Relaxed structures: amorphous In40Zn32Sn28 oxide

A learned potential made each cell by melting and quenching, and DFT then relaxed it at 0 K.

A cell of the glass, with its volume free (In16O59Sn11Zn13), relaxed in r2SCAN+rVV10:
99
Lattice="10.7837 0 0 0 10.7837 0 0 0 10.7837" pbc="T T T"
O 9.684 7.772 0.21
In 4.797 6.563 0.322
O 4.79 10.507 0.338
O 10.415 1.948 0.631
O 5.586 2.608 0.578
Zn 2.645 4.005 0.578
O 6.499 5.26 0.638
Sn 8.032 6.652 0.68
O 0.915 10.113 0.818
O 8.253 10.548 0.805
O 2.831 2.093 0.942
Zn 0.467 6.607 0.907
In 6.449 9.542 1.025
Sn 9.772 3.819 1.078
O 0.886 4.582 1.183
In 2.732 9.129 1.207
O 7.927 3.007 1.26
In 9.884 9.5 1.513
O 3.934 5.07 1.654
In 1.209 1.106 1.949
In 4.494 1.105 1.868
O 9.326 5.722 1.884
O 4.287 7.813 1.91
Zn 8.403 1.235 2.027
O 7.244 7.917 2.161
In 6.034 3.94 2.266
O 1.594 7.406 2.257
O 2.935 10.612 2.738
O 6.002 10.682 2.902
O 10.178 0.516 3.052
Zn 1.097 4.032 3.1
Sn 3.284 6.429 3.088
O 9.991 3.58 3.174
O 9.701 8.574 3.301
O 5.02 2.522 3.407
O 1.467 2.203 3.829
Zn 8.99 5.382 3.812
O 8.039 1.709 3.896
O 7.206 4.46 3.86
O 2.451 4.843 4.143
In 6.641 8.275 4.103
O 4.91 6.225 4.373
In 0.559 8.017 4.38
Sn 10.047 1.98 4.508
Sn 6.34 0.936 4.63
O 2.582 7.622 4.606
Zn 9.209 9.95 4.595
In 3.459 2.917 4.82
In 3.281 10.147 4.779
O 10.563 6.08 4.897
O 7.735 6.742 5.01
O 4.899 8.876 5.001
O 7.365 9.97 5.266
O 4.379 1.013 5.396
O 1.363 9.922 5.381
Sn 6.423 5.162 5.556
O 9.779 0.566 5.982
O 10.229 3.345 5.952
In 1.134 4.931 6.036
Sn 4.012 7.34 5.999
O 9.953 8.631 6.013
O 4.931 3.914 6.186
O 6.882 1.614 6.478
O 2.258 3.242 6.466
In 9.181 6.746 6.602
O 7.937 4.836 6.908
O 5.638 6.534 6.88
O 2.68 6.1 7.099
Sn 0.246 10.047 7.079
Zn 5.355 2.301 7.364
O 3.511 8.721 7.367
In 7.739 10.743 7.374
Sn 9.35 3.691 7.74
O 10.558 5.412 7.674
Zn 4.204 4.884 8.044
In 2.056 2.188 8.178
O 0.651 8.392 8.233
O 8.278 7.534 8.27
O 1.035 0.485 8.442
In 6.236 7.792 8.424
O 6.14 9.845 8.369
O 4.007 1.322 8.473
O 9.404 10.338 8.545
Sn 2.449 7.601 8.7
O 8.316 2.342 8.907
O 0.172 3.085 8.873
O 5.662 3.678 8.855
O 4.38 6.572 9.136
Zn 4.328 10.242 9.093
Zn 0.959 4.848 9.222
Zn 9.705 8.448 9.174
O 2.858 3.867 9.354
Zn 10.188 1.178 9.591
Zn 4.254 2.469 10.011
O 3.206 8.866 10.021
O 1.595 6.398 10.082
Sn 7.131 3.48 10.176
O 8.815 4.79 10.19
O 6.569 7.764 10.511

A cell of the glass, with its volume free (In16O59Sn11Zn13), relaxed in r2SCAN+rVV10:
99
Lattice="10.7923 0 0 0 10.7923 0 0 0 10.7923" pbc="T T T"
Sn 4.817 0.029 0.034
Zn 6.768 7.95 0.1
Zn 7.824 4.859 0.235
O 4.072 1.984 0.331
Sn 2.399 3.486 0.343
Zn 4.748 6.127 0.366
O 0.241 9.932 0.373
O 1.389 1.592 0.47
Sn 1.512 7.196 0.607
O 8.525 8.108 0.861
O 1.736 5.259 1.118
Zn 5.352 3.178 1.34
O 6.244 0.445 1.427
O 9.147 1.866 1.462
Zn 10.534 0.665 1.559
O 5.616 7.557 1.614
O 3.706 10.075 1.62
O 4.854 4.955 2.035
O 8.088 5.018 2.146
O 0.145 7.458 2.12
In 2.61 0.937 2.238
O 2.754 7.527 2.211
O 2.591 3.045 2.331
Zn 3.14 5.583 2.572
In 8.783 7.023 2.581
Sn 4.413 8.535 2.771
O 6.315 2.78 2.928
O 0.848 0.158 3.139
In 8.564 2.895 3.108
Zn 0.484 9.04 3.384
Sn 5.93 0.876 3.531
In 6.386 5.03 3.602
Zn 0.803 6.391 3.657
O 3.898 1.206 3.87
O 7.913 0.941 3.991
O 5.612 9.686 3.962
O 10.43 2.926 4.095
O 9.405 8.682 4.072
In 3.307 3.301 4.291
O 2.201 5.208 4.256
O 9.863 5.956 4.31
O 7.246 6.904 4.264
O 4.288 7.404 4.488
Zn 0.55 1.402 4.751
O 7.806 3.889 4.837
O 1.424 8.043 4.81
O 4.88 4.436 4.92
In 8.592 10.296 5.182
O 5.726 1.382 5.615
In 9.83 4.237 5.625
Sn 8.916 7.243 5.585
In 5.838 8.177 5.614
O 2.137 2.263 5.7
In 2.788 6.59 5.725
O 10.505 0.053 5.959
O 7.723 8.75 6.277
In 3.94 0.757 6.418
In 7.208 2.566 6.366
Zn 5.068 4.949 6.728
In 0.961 9.062 6.662
O 8.596 5.691 6.801
O 9.226 2.658 6.904
O 10.331 7.641 6.952
O 2.693 10.075 6.983
O 7.955 0.382 7.198
O 0.424 4.574 7.167
O 3.147 4.894 7.154
O 5.548 6.778 7.235
O 5.306 9.658 7.183
Sn 1.961 3.246 7.527
O 2.407 7.452 7.577
Sn 9.827 0.958 7.762
O 6.356 3.915 7.769
O 3.7 2.239 7.948
O 1.003 1.52 8.155
Zn 10.364 6.162 8.232
In 7.278 6.009 8.353
Sn 6.947 9.839 8.394
In 3.804 8.731 8.454
O 10.715 9.967 8.565
Zn 2.851 5.804 8.865
O 8.013 8.067 8.87
In 5.205 2.932 9.239
Zn 10.139 3.622 9.245
O 6.005 0.875 9.331
O 1.374 3.936 9.445
O 9.531 1.842 9.547
O 9.069 5.165 9.499
Sn 1.27 0.259 9.736
O 3.103 10.325 9.733
O 5.523 9.116 9.849
O 0.214 7.347 9.86
O 8.251 10.328 9.927
O 3.922 4.468 10.114
Sn 9.591 8.808 10.08
O 6.457 6.073 10.24
O 3.195 7.206 10.195
O 6.749 3.213 10.717
In 7.782 1.376 10.788

A cell of the glass, with its volume free (In16O58Sn11Zn12), relaxed in r2SCAN+rVV10:
97
Lattice="10.7726 0 0 0 10.7726 0 0 0 10.7726" pbc="T T T"
O 4.253 1.527 0.341
O 7.544 3.786 0.272
O 1.405 1.095 0.534
O 2.649 9.613 0.487
O 9.398 1.475 0.577
Zn 7.534 6.899 0.712
O 6.606 0.517 0.895
O 9.526 6.118 0.86
O 2.049 5.765 1.025
O 4.556 4.454 1.31
Sn 3.203 7.849 1.308
Sn 8.421 10.651 1.347
O 10.353 9.88 1.44
In 0.421 2.588 1.616
Sn 10.15 7.918 1.611
O 8.154 8.568 1.602
Zn 8.545 4.409 1.8
In 4.798 0.369 2.024
O 4.82 8.997 2.036
In 1.422 10.392 2.21
O 1.453 8.095 2.446
O 7.362 5.898 2.454
O 2.241 2.933 2.627
Sn 2.936 4.737 2.633
Zn 5.554 5.528 2.667
O 3.85 6.663 2.738
O 9.778 3.477 2.89
O 0.408 1.108 3.249
O 8.45 0.593 3.341
O 3.126 10.624 3.396
O 9.908 7.186 3.476
O 5.637 1.41 3.62
O 1.544 5.276 4.011
In 4.269 8.728 4.041
O 4.482 4.609 4.104
In 7.895 6.986 4.177
Sn 9.586 2.018 4.301
Sn 1.021 7.188 4.327
Zn 2.08 1.141 4.596
O 5.741 7.181 4.587
In 6.907 0.157 4.714
Zn 4.746 2.71 4.654
O 7.878 8.982 4.883
O 0.685 9.135 4.858
O 8.484 3.39 5.323
Zn 1.45 3.791 5.305
O 2.959 7.591 5.254
Zn 9.672 9.285 5.39
O 5.301 9.778 5.502
O 0.375 1.92 5.59
O 3.011 2.671 5.557
Sn 4.528 6.039 5.718
O 0.088 6.556 6.001
O 8.146 0.866 6.229
O 7.927 6.459 6.254
O 2.503 0.088 6.386
Zn 6.676 8.299 6.38
Zn 1.874 9.083 6.415
O 5.652 4.543 6.524
In 9.365 4.937 6.504
O 5.429 1.89 6.593
Zn 7.28 2.666 6.822
O 3.037 5.207 6.76
O 0.484 4.101 7.008
In 4.513 0.109 7.076
O 9.635 9.515 7.288
In 4.03 3.349 7.405
O 5.292 7.152 7.401
In 1.017 1.366 7.48
Sn 1.294 5.899 7.507
O 1.54 7.904 7.9
O 6.638 9.653 7.9
Sn 8.31 0.077 8.147
O 8.164 4.101 8.055
In 6.616 5.499 8.165
O 9.95 1.43 8.513
O 2.789 2.024 8.515
O 10.256 6.16 8.672
In 10.152 8.272 8.803
O 7.256 1.662 8.936
O 4.047 10.004 8.94
O 1.297 10.483 8.99
O 5.109 4.033 9.188
In 5.474 8.408 9.158
O 2.006 5.235 9.262
Zn 2.275 8.693 9.467
In 8.97 2.937 9.698
O 6.791 6.905 9.765
O 8.967 9.827 9.857
Sn 2.859 0.642 10.012
Zn 10.6 0.312 10.212
O 3.888 7.347 10.237
In 3.784 5.182 10.313
Sn 0.412 5.647 10.483
In 6.062 2.429 10.563
O 0.52 7.775 10.582
O 10.686 3.749 10.666

A cell of the glass, with its volume free (In16O59Sn11Zn13), relaxed in r2SCAN+rVV10:
99
Lattice="11.012 0 0 0 11.012 0 0 0 11.012" pbc="T T T"
In 5.33 4.345 0.01
O 7 2.98 0.102
O 0.587 6.121 0.192
In 2.629 6.907 0.158
O 10.222 3.284 0.354
In 2.341 10.658 0.583
O 3.546 5.106 0.78
O 6.86 0.216 0.884
Sn 8.453 4.174 0.949
O 2.338 2.435 0.966
O 4.545 7.783 1.041
O 6.839 5.566 1.241
Zn 0.391 1.994 1.26
O 9.913 7.992 1.445
Zn 8.657 10.132 1.407
O 7.236 8.655 1.486
In 5.427 9.759 1.576
O 3.986 0.256 1.656
Sn 6.465 1.827 1.885
O 0.835 10.568 2.007
O 5.115 3.295 2.077
O 2.039 7.466 2.114
Sn 3.098 3.768 2.283
O 9.326 5.369 2.333
In 0.244 6.16 2.341
Zn 0.481 8.765 2.308
In 8.177 7.128 2.484
O 7.966 2.944 2.57
O 1.253 4.432 2.859
O 10.842 1.943 3.093
Zn 5.939 4.995 3.139
In 4.022 7.36 3.065
O 8.975 10.666 3.154
O 3.961 5.2 3.519
O 6.041 0.807 3.599
O 6.111 7.007 3.591
O 4.456 9.444 3.591
In 3.835 0.528 3.764
O 2.745 2.375 3.833
In 10.908 0.019 3.932
O 0.254 7.714 4.004
Sn 0.768 3.152 4.381
O 8.606 7.69 4.406
In 8.191 3.214 4.616
In 7.64 10.65 4.743
O 7.025 4.889 4.771
O 1.767 10.326 4.83
Zn 1.814 8.316 5.002
O 10.041 3.961 5.062
O 3.526 7.405 5.189
Zn 3.332 5.365 5.3
Sn 7.08 6.911 5.392
O 0.527 1.542 5.692
O 8.136 1.481 5.694
O 1.633 4.421 5.681
O 6.644 9.067 5.72
O 9.75 10.172 5.7
In 10.085 8.091 5.82
In 4.597 9.22 5.773
O 4.004 0.269 5.95
Sn 2.099 0.574 6.513
Zn 9.808 0.936 6.551
Zn 9.714 4.823 6.696
O 0.943 7.764 6.683
O 8.815 6.619 6.821
O 3.724 4.901 7.147
O 6.212 6.63 7.151
Sn 1.923 4.216 7.648
O 8.064 4.129 7.684
O 3.77 8.679 7.719
O 2.298 2.188 7.802
O 1.394 10.453 7.956
O 0.044 4.922 8.056
In 4.377 6.591 8.094
Zn 8.077 2.318 8.266
O 9.838 1.473 8.353
Sn 1.642 8.436 8.418
Sn 7.701 5.944 8.508
O 6.89 0.879 8.599
O 2.487 6.635 9.031
Zn 5.353 1.577 9.244
O 10.85 8.727 9.197
Zn 4.181 9.716 9.326
In 10.641 10.86 9.317
O 5.786 5.876 9.59
O 7.98 7.6 9.595
O 4.365 3.092 9.678
O 1.707 3.936 9.666
O 3.731 0.506 9.826
Sn 2.573 2.161 9.942
Zn 7.291 10.585 9.938
Sn 10.876 4.692 10.063
O 8.892 5.168 10.146
O 5.777 9.387 10.242
O 2.497 8.976 10.325
O 0.976 0.917 10.524
Zn 9.62 8.134 10.533
O 9.082 10.211 10.56
In 6.362 7.463 10.944
